Relaxed structures: Fm-3m PtIn2(110) on R32 Ni3S2(01-12)

3 cells of PtIn2(110) on 4 of Ni3S2(01-12), with [1-1-2] along [01-1-1]; the film is strained by +2.8% and +2.3% in the plane and −3.3% along its normal. The learned potential PET-MAD placed the film on the substrate, for up to three pairs of terminations. DFT then relaxed up to 6 Å on each side of the interface, with the rest of the substrate held and the rest of the film rigid, and the same atoms of each slab alone.

The interface (36 In, 60 Ni, 18 Pt and 40 S atoms), relaxed in r2SCAN+rVV10:
154
Lattice="8.0427 0 0 0 11.3188 0 0 0 40.32" pbc="T T F"
Ni 1.549 2.153 7.294
Ni 5.571 2.153 7.294
Ni 1.549 7.813 7.294
Ni 5.571 7.813 7.294
S 3.522 2.856 7.484
S 7.543 2.856 7.484
S 3.522 8.515 7.484
S 7.543 8.515 7.484
S 1.251 0.067 7.727
S 5.272 0.067 7.727
S 1.251 5.726 7.727
S 5.272 5.726 7.727
Ni 3.273 4.9 8.265
Ni 7.295 4.9 8.265
Ni 3.273 10.559 8.265
Ni 7.295 10.559 8.265
Ni 0.142 1.425 9.115
Ni 4.163 1.425 9.115
Ni 0.142 7.085 9.115
Ni 4.163 7.085 9.115
Ni 1.231 4.926 9.782
Ni 5.252 4.926 9.782
Ni 1.231 10.585 9.782
Ni 5.252 10.585 9.782
S 3.207 5.646 10.488
S 7.228 5.646 10.488
S 3.207 11.305 10.488
S 7.228 11.305 10.488
S 1.131 2.82 10.561
S 5.153 2.82 10.561
S 1.131 8.48 10.561
S 5.153 8.48 10.561
Ni 3.127 2.097 11.237
Ni 7.149 2.097 11.237
Ni 3.127 7.756 11.237
Ni 7.149 7.756 11.237
Ni 0.137 4.273 11.941
Ni 4.159 4.273 11.941
Ni 0.137 9.933 11.941
Ni 4.159 9.933 11.941
Ni 1.133 2.108 12.681
Ni 5.155 2.108 12.681
Ni 1.133 7.767 12.681
Ni 5.155 7.767 12.681
S 1.089 0 13.4
S 5.11 0 13.4
S 3.128 2.83 13.361
S 7.149 2.83 13.361
S 1.089 5.659 13.4
S 5.11 5.659 13.4
S 3.128 8.489 13.361
S 7.149 8.489 13.361
Ni 3.083 4.937 14.08
Ni 7.104 4.937 14.08
Ni 3.083 10.597 14.08
Ni 7.104 10.597 14.08
Ni 0.078 1.444 14.809
Ni 4.099 1.444 14.809
Ni 0.078 7.104 14.809
Ni 4.099 7.104 14.809
Ni 1.092 4.94 15.54
Ni 5.114 4.94 15.539
Ni 1.088 10.61 15.544
Ni 5.113 10.595 15.53
S 7.106 0.013 16.226
S 3.093 5.642 16.235
S 7.11 5.66 16.224
S 1.036 8.51 16.239
S 5.05 8.48 16.231
S 3.088 11.309 16.224
S 1.04 2.835 16.267
S 5.062 2.831 16.255
Ni 3.029 2.087 16.939
Ni 7.063 2.113 16.936
Ni 3.023 7.744 16.921
Ni 7.044 7.773 16.907
Ni 4.06 9.884 17.636
Ni 4.077 4.25 17.678
Ni 0.037 4.278 17.684
Ni 0.019 9.964 17.697
Ni 1.028 7.744 18.325
Ni 1.015 2.065 18.406
Ni 5.078 2.066 18.374
Ni 5.032 7.698 18.377
S 6.974 8.551 18.962
S 3.009 2.788 19.056
S 7.026 2.899 19.063
S 2.973 8.511 19.063
S 4.984 11.242 19.145
S 0.958 5.65 19.212
S 4.965 5.573 19.306
S 0.877 11.311 19.334
Ni 2.892 10.582 19.672
Ni 2.913 4.799 19.773
Ni 7.021 4.993 19.843
Ni 6.952 10.56 19.909
Ni 3.886 1.336 20.384
Ni 3.757 7.008 20.359
Ni 7.898 7.293 20.355
Ni 7.853 1.591 20.524
In 5.646 1.831 22.081
Pt 2.69 2.789 22.069
In 0.111 3.718 22.082
In 5.568 7.516 22.078
In 0.064 9.319 22.069
Pt 5.451 10.358 22.071
In 2.66 5.567 22.226
In 2.773 11.264 22.19
Pt 0.03 6.371 22.535
In 4.098 3.658 24.242
In 4.101 9.342 24.241
In 1.371 1.765 24.271
Pt 4.138 6.551 24.29
Pt 1.398 10.28 24.251
In 6.81 11.193 24.295
Pt 6.773 2.672 24.353
In 1.539 7.537 24.399
In 6.611 5.405 24.507
In 2.79 11.226 26.449
In 5.373 1.716 26.505
Pt 2.774 2.717 26.458
In 0.168 3.67 26.505
In 2.754 5.501 26.469
Pt 0.109 6.472 26.501
In 5.509 7.507 26.496
In 0.037 9.295 26.474
Pt 5.434 10.268 26.491
In 1.391 1.742 28.657
Pt 6.796 2.713 28.656
In 4.158 3.683 28.656
In 6.753 5.515 28.657
Pt 4.115 6.486 28.656
In 1.478 7.456 28.656
In 4.072 9.288 28.657
Pt 1.434 10.258 28.656
In 6.839 11.229 28.656
In 5.401 1.735 30.818
In 0.15 3.694 30.816
In 2.72 5.508 30.818
In 5.512 7.467 30.816
In 0.039 9.281 30.818
In 2.831 11.239 30.816
Pt 2.775 2.717 30.875
Pt 0.094 6.49 30.875
Pt 5.456 10.263 30.875
Pt 6.797 2.715 32.905
Pt 4.116 6.488 32.905
Pt 1.435 10.261 32.905
In 1.332 1.706 32.995
In 4.22 3.726 32.996
In 6.694 5.479 32.995
In 1.539 7.499 32.996
In 4.013 9.252 32.995
In 6.901 11.272 32.996

The strained slab of Fm-3m PtIn2(110) alone (36 In and 18 Pt atoms), relaxed in r2SCAN+rVV10:
54
Lattice="8.0427 0 0 0 11.3188 0 0 0 24" pbc="T T F"
In 5.342 1.671 6.557
In 0.174 3.681 6.558
In 2.661 5.444 6.557
In 5.535 7.454 6.558
In 8.023 9.217 6.557
In 2.855 11.227 6.558
Pt 2.758 2.676 6.689
Pt 0.077 6.449 6.689
Pt 5.439 10.222 6.689
Pt 6.778 2.676 8.674
Pt 4.097 6.449 8.674
Pt 1.416 10.222 8.674
In 1.356 1.688 8.764
In 4.157 3.664 8.766
In 6.718 5.461 8.764
In 1.476 7.437 8.766
In 4.037 9.234 8.764
In 6.838 11.21 8.766
In 5.388 1.69 10.903
Pt 2.755 2.676 10.926
In 0.122 3.662 10.905
In 2.707 5.463 10.903
Pt 0.074 6.449 10.926
In 5.484 7.434 10.905
In 0.026 9.236 10.903
Pt 5.436 10.222 10.926
In 2.803 11.207 10.905
In 1.369 1.706 13.085
Pt 6.774 2.676 13.085
In 4.137 3.646 13.085
In 6.731 5.479 13.085
Pt 4.093 6.449 13.085
In 1.456 7.419 13.085
In 4.05 9.252 13.085
Pt 1.412 10.222 13.085
In 6.818 11.192 13.085
In 5.379 1.699 15.246
In 0.128 3.657 15.244
In 2.698 5.472 15.246
In 5.49 7.43 15.244
In 0.017 9.245 15.246
In 2.809 11.203 15.244
Pt 2.753 2.68 15.303
Pt 0.072 6.454 15.303
Pt 5.434 10.226 15.303
Pt 6.775 2.679 17.333
Pt 4.094 6.452 17.333
Pt 1.413 10.225 17.333
In 1.31 1.67 17.424
In 4.198 3.689 17.424
In 6.672 5.442 17.424
In 1.517 7.462 17.424
In 3.991 9.215 17.424
In 6.879 11.235 17.424

The interface (36 In, 60 Ni, 18 Pt and 40 S atoms), relaxed in r2SCAN+rVV10:
154
Lattice="8.0427 0 0 0 11.3188 0 0 0 40.32" pbc="T T F"
S 1.056 0.075 6.865
S 5.077 0.075 6.865
S 1.056 5.735 6.865
S 5.077 5.735 6.865
Ni 3.062 5.271 7.525
Ni 7.084 5.271 7.525
Ni 3.062 10.931 7.525
Ni 7.084 10.931 7.525
Ni 0.332 1.447 8.398
Ni 4.353 1.447 8.398
Ni 0.332 7.107 8.398
Ni 4.353 7.107 8.398
Ni 1.132 4.856 8.946
Ni 5.154 4.856 8.946
Ni 1.132 10.515 8.946
Ni 5.154 10.515 8.946
S 1.162 2.838 9.725
S 5.183 2.838 9.725
S 3.146 5.641 9.662
S 7.167 5.641 9.662
S 1.162 8.497 9.725
S 5.183 8.497 9.725
S 3.146 11.301 9.662
S 7.167 11.301 9.662
Ni 3.137 2.088 10.391
Ni 7.158 2.088 10.391
Ni 3.137 7.747 10.391
Ni 7.158 7.747 10.391
Ni 0.109 4.27 11.104
Ni 4.13 4.27 11.104
Ni 0.109 9.93 11.104
Ni 4.13 9.93 11.104
Ni 1.138 2.113 11.841
Ni 5.16 2.113 11.841
Ni 1.138 7.772 11.841
Ni 5.16 7.772 11.841
S 3.128 2.83 12.525
S 7.149 2.83 12.525
S 3.128 8.489 12.525
S 7.149 8.489 12.525
S 1.089 0 12.564
S 5.11 0 12.564
S 1.089 5.659 12.564
S 5.11 5.659 12.564
Ni 3.083 4.937 13.244
Ni 7.104 4.937 13.244
Ni 3.083 10.597 13.244
Ni 7.104 10.597 13.244
Ni 0.078 1.444 13.973
Ni 4.099 1.444 13.973
Ni 0.078 7.104 13.973
Ni 4.099 7.104 13.973
Ni 1.094 4.937 14.702
Ni 5.116 4.937 14.702
Ni 1.094 10.597 14.702
Ni 5.116 10.597 14.702
S 3.089 0 15.382
S 7.11 0 15.382
S 1.05 2.831 15.405
S 5.057 2.839 15.416
S 3.089 5.659 15.382
S 7.11 5.659 15.382
S 1.046 8.491 15.43
S 5.075 8.476 15.414
Ni 3.058 2.119 16.101
Ni 7.053 2.119 16.109
Ni 3.033 7.759 16.141
Ni 7.09 7.763 16.109
Ni 0.044 4.286 16.84
Ni 0.034 9.933 16.84
Ni 4.053 9.912 16.817
Ni 4.053 4.281 16.859
Ni 1.087 2.12 17.52
Ni 5.111 7.751 17.536
Ni 5.027 2.12 17.623
Ni 1.022 7.782 17.664
S 1.014 0.025 18.206
S 7.017 2.895 18.202
S 7.065 8.535 18.229
S 5.045 11.314 18.167
S 3.044 2.866 18.252
S 1.026 5.65 18.262
S 5.05 5.647 18.281
S 3.031 8.535 18.26
Ni 3.01 10.684 18.924
Ni 7.061 5.004 19.02
Ni 6.951 10.547 19.026
Ni 2.912 4.86 19.074
Ni 7.97 1.533 19.511
Ni 3.961 7.107 19.508
Ni 7.847 8.413 20.222
Ni 3.844 2.637 20.26
Ni 4.908 0.008 20.365
Ni 1.018 10.8 20.402
Ni 5.008 5.049 20.497
Ni 0.94 5.65 20.508
S 2.896 0.673 20.647
S 6.957 6.503 20.638
S 7.005 0.315 20.926
S 3.042 6.004 21.06
In 7.473 3.43 21.314
In 2.301 3.337 22.216
Pt 5.088 3.309 22.501
Pt 2.744 10.644 22.533
Pt 0.071 7.096 22.617
In 2.67 7.98 22.748
In 0.101 9.783 22.666
In 5.05 0.683 22.97
In 5.704 5.841 23.045
In 6.771 2.455 24.628
In 1.391 0.502 24.659
Pt 1.353 3.242 24.756
In 1.332 6.014 24.75
In 6.715 8.09 24.823
In 4.102 9.804 24.811
Pt 6.769 10.864 24.759
In 3.919 4.199 24.869
Pt 4.082 7.008 24.852
In 5.377 0.498 26.922
In 8.034 4.242 26.945
Pt 2.721 10.847 26.941
In 2.747 2.278 26.96
Pt 5.4 3.272 26.95
In 5.472 6.056 27.01
Pt 0.025 7.056 26.972
In 2.643 8.035 26.962
In 0.106 9.878 26.953
In 1.33 0.49 29.134
In 6.779 2.322 29.133
Pt 1.373 3.292 29.133
In 4.011 4.263 29.134
In 1.417 6.095 29.133
Pt 4.054 7.066 29.133
In 6.692 8.036 29.134
In 4.098 9.868 29.133
Pt 6.735 10.838 29.133
In 5.34 0.497 31.294
In 2.77 2.312 31.292
In 8.021 4.27 31.294
In 5.451 6.085 31.292
In 2.659 8.043 31.294
In 0.089 9.857 31.292
Pt 5.395 3.288 31.351
Pt 0.033 7.061 31.351
Pt 2.714 10.834 31.351
Pt 1.374 3.29 33.381
Pt 4.055 7.063 33.381
Pt 6.736 10.836 33.381
In 1.271 0.526 33.472
In 6.84 2.279 33.472
In 3.952 4.299 33.472
In 1.478 6.052 33.472
In 6.633 8.072 33.472
In 4.159 9.825 33.472

The interface (36 In, 60 Ni, 18 Pt and 40 S atoms), relaxed in r2SCAN+rVV10:
154
Lattice="8.0427 0 0 0 11.3188 0 0 0 40.32" pbc="T T F"
Ni 0.736 4.195 7.23
Ni 4.757 4.195 7.23
Ni 0.736 9.855 7.23
Ni 4.757 9.855 7.23
Ni 1.467 2.078 7.884
Ni 5.488 2.078 7.884
Ni 1.467 7.737 7.884
Ni 5.488 7.737 7.884
S 3.426 2.827 8.083
S 7.447 2.827 8.083
S 3.426 8.486 8.083
S 7.447 8.486 8.083
S 1.297 0.076 8.454
S 5.319 0.076 8.454
S 1.297 5.735 8.454
S 5.319 5.735 8.454
Ni 3.246 4.909 9.034
Ni 7.267 4.909 9.034
Ni 3.246 10.569 9.034
Ni 7.267 10.569 9.034
Ni 0.137 1.45 9.792
Ni 4.158 1.45 9.792
Ni 0.137 7.109 9.792
Ni 4.158 7.109 9.792
Ni 1.218 4.935 10.51
Ni 5.239 4.935 10.51
Ni 1.218 10.595 10.51
Ni 5.239 10.595 10.51
S 3.201 0 11.19
S 7.222 0 11.19
S 1.125 2.824 11.24
S 5.146 2.824 11.24
S 3.201 5.659 11.19
S 7.222 5.659 11.19
S 1.125 8.484 11.24
S 5.146 8.484 11.24
Ni 3.123 2.106 11.921
Ni 7.144 2.106 11.921
Ni 3.123 7.766 11.921
Ni 7.144 7.766 11.921
Ni 0.117 4.274 12.642
Ni 4.138 4.274 12.642
Ni 0.117 9.933 12.642
Ni 4.138 9.933 12.642
Ni 1.133 2.108 13.371
Ni 5.155 2.108 13.371
Ni 1.133 7.767 13.371
Ni 5.155 7.767 13.371
S 1.089 0 14.09
S 5.11 0 14.09
S 3.128 2.83 14.051
S 7.149 2.83 14.051
S 1.089 5.659 14.09
S 5.11 5.659 14.09
S 3.128 8.489 14.051
S 7.149 8.489 14.051
Ni 3.083 4.937 14.77
Ni 7.104 4.937 14.77
Ni 3.083 10.597 14.77
Ni 7.104 10.597 14.77
Ni 0.065 1.418 15.498
Ni 4.105 1.449 15.5
Ni 0.097 7.101 15.503
Ni 4.075 7.125 15.54
Ni 1.087 4.915 16.227
Ni 5.113 4.962 16.197
Ni 5.106 10.579 16.215
Ni 1.091 10.591 16.25
S 3.091 0.037 16.885
S 1.044 2.788 16.9
S 5.075 2.872 16.92
S 3.071 5.691 16.898
S 7.092 5.664 16.871
S 1.058 8.493 16.939
S 7.096 11.269 16.912
S 5.043 8.491 17.005
Ni 6.992 2.024 17.643
Ni 3.098 2.178 17.615
Ni 7.101 7.747 17.628
Ni 2.997 7.8 17.751
Ni 7.969 4.149 18.252
Ni 4.138 4.411 18.342
Ni 0.051 9.877 18.416
Ni 4.085 10.027 18.358
Ni 1.079 2.045 19.02
Ni 5.067 7.913 19.305
Ni 5.056 2.354 19.407
S 2.939 3.084 19.653
Ni 1.28 7.481 19.744
S 7.252 8.348 19.715
S 4.814 0.239 19.763
S 7.194 2.635 19.771
S 0.473 5.481 19.807
S 3.061 8.734 19.846
S 0.907 11.305 19.889
S 4.686 5.874 19.962
Ni 2.574 5.27 20.137
Ni 6.335 4.536 20.152
Ni 6.232 10.068 20.367
Ni 2.907 10.876 20.497
In 4.928 3.329 22.136
Pt 7.572 8.125 22.132
Pt 4.922 0.429 22.16
In 2.146 6.995 22.247
In 4.85 8.93 22.196
In 7.67 10.967 22.239
In 2.37 1.49 22.316
In 7.65 5.262 22.348
Pt 2.248 4.217 22.503
Pt 3.552 8.024 24.325
Pt 0.903 0.481 24.408
In 6.237 1.438 24.356
Pt 6.219 4.257 24.401
In 6.237 7.114 24.362
In 0.906 8.999 24.362
In 3.544 10.823 24.422
In 0.778 3.235 24.506
In 3.654 5.253 24.509
Pt 4.918 0.468 26.593
In 2.282 1.462 26.595
In 4.862 3.249 26.598
Pt 2.212 4.273 26.617
In 7.617 5.265 26.589
In 2.176 7.087 26.565
Pt 7.587 8.048 26.573
In 4.936 8.985 26.558
In 7.542 10.835 26.573
Pt 0.884 0.49 28.763
In 6.289 1.46 28.763
In 0.84 3.292 28.764
Pt 6.245 4.263 28.763
In 3.608 5.233 28.763
In 6.202 7.065 28.764
Pt 3.564 8.036 28.763
In 0.927 9.006 28.763
In 3.521 10.838 28.764
In 2.28 1.471 30.922
In 4.85 3.286 30.924
In 7.642 5.244 30.922
In 2.169 7.059 30.924
In 4.962 9.017 30.922
In 7.531 10.832 30.924
Pt 4.905 0.494 30.981
Pt 2.224 4.267 30.981
Pt 7.586 8.04 30.981
Pt 0.884 0.493 33.011
Pt 6.246 4.266 33.011
Pt 3.565 8.039 33.011
In 6.35 1.503 33.102
In 0.781 3.256 33.102
In 3.669 5.276 33.102
In 6.143 7.029 33.102
In 0.988 9.049 33.102
In 3.462 10.802 33.102
